Relaxed crystal structures

KZrBi (P4/nmm), relaxed in r2SCAN:
{"group": "P4/nmm", "origin": 2, "cell": {"a": 4.65, "c": 9.235}, "sites": [["Zr", "2a", 0.75, 0.25, 0], ["Bi", "2c", 0.25, 0.25, 0.2183], ["K", "2c", 0.25, 0.25, 0.6401]]}

ZrNbAs (Pnma), relaxed in r2SCAN:
{"group": "Pnma", "cell": {"a": 7.045, "b": 3.645, "c": 8.539}, "sites": [["Zr", "4c", 0.0433, 0.25, 0.6676], ["Nb", "4c", 0.1343, 0.25, 0.0596], ["As", "4c", 0.2539, 0.25, 0.358]]}

ZrMoGe (Pnma), no spin, relaxed in r2SCAN:
{"group": "Pnma", "cell": {"a": 7.021, "b": 3.577, "c": 8.344}, "sites": [["Zr", "4c", 0.0488, 0.25, 0.6676], ["Mo", "4c", 0.128, 0.25, 0.0597], ["Ge", "4c", 0.2507, 0.25, 0.3614]]}

ZrPdPb (F-43m), relaxed in r2SCAN:
{"group": "F-43m", "cell": {"a": 12.85}, "sites": [["Zr", "16e", 0.1193, 0.1193, 0.1193], ["Zr", "16e", 0.6267, 0.6267, 0.6267], ["Pb", "16e", 0.3771, 0.3771, 0.3771], ["Pb", "16e", 0.8802, 0.8802, 0.8802], ["Pd", "4b", 0.5, 0.5, 0.5], ["Pd", "4c", 0.25, 0.25, 0.25], ["Pd", "24g", 0.9987, 0.25, 0.25]]}

ZrPtGe (P63mc), relaxed in r2SCAN:
{"group": "P6_3mc", "cell": {"a": 4.325, "c": 14.051}, "sites": [["Zr", "2b", "1/3", "2/3", 0.5], ["Zr", "2b", "1/3", "2/3", 0.7382], ["Pt", "2a", 0, 0, 0.0664], ["Pt", "2b", "1/3", "2/3", 0.3118], ["Ge", "2b", "1/3", "2/3", 0.124], ["Ge", "2a", 0, 0, 0.3719]]}

ZrRhBi (P63mc), relaxed in r2SCAN:
{"group": "P6_3mc", "cell": {"a": 4.523, "c": 59.199}, "sites": [["Zr", "2b", "1/3", "2/3", 0], ["Zr", "2b", "1/3", "2/3", 0.5632], ["Zr", "2a", 0, 0, 0.1257], ["Zr", "2b", "1/3", "2/3", 0.1883], ["Zr", "2b", "1/3", "2/3", 0.7509], ["Zr", "2a", 0, 0, 0.3134], ["Zr", "2b", "1/3", "2/3", 0.376], ["Zr", "2b", "1/3", "2/3", 0.9389], ["Rh", "2b", "1/3", "2/3", 0.5167], ["Rh", "2a", 0, 0, 0.0788], ["Rh", "2b", "1/3", "2/3", 0.1414], ["Rh", "2b", "1/3", "2/3", 0.7039], ["Rh", "2a", 0, 0, 0.2665], ["Rh", "2b", "1/3", "2/3", 0.3291], ["Rh", "2b", "1/3", "2/3", 0.8915], ["Rh", "2a", 0, 0, 0.4531], ["Bi", "2a", 0, 0, 0.0318], ["Bi", "2b", "1/3", "2/3", 0.0945], ["Bi", "2b", "1/3", "2/3", 0.6571], ["Bi", "2a", 0, 0, 0.2196], ["Bi", "2b", "1/3", "2/3", 0.2822], ["Bi", "2b", "1/3", "2/3", 0.8447], ["Bi", "2a", 0, 0, 0.4071], ["Bi", "2b", "1/3", "2/3", 0.4698]]}

ZrAsTe (C2/m), relaxed in r2SCAN:
{"group": "C2/m", "cell": {"a": 9.182, "b": 3.678, "c": 9.394, "beta": 98.27}, "sites": [["Zr", "4i", 0.6, 0, 0.1599], ["As", "4i", 0.8804, 0, 0.0695], ["Te", "4i", 0.3066, 0, 0.3299]]}
